Relaxed crystal structures

RbNaTe5 (Cm), relaxed in r2SCAN+rVV10:
{"group": "Cm", "cell": {"a": 11.088, "b": 8.968, "c": 5.65, "beta": 114.85}, "sites": [["Rb", "2a", 0, 0, 0], ["Na", "2a", 0.4104, 0, 0.7673], ["Te", "2a", 0.6897, 0, 0.344], ["Te", "4b", 0.087, 0.2616, 0.5844], ["Te", "4b", 0.2797, 0.2411, 0.0973]]}
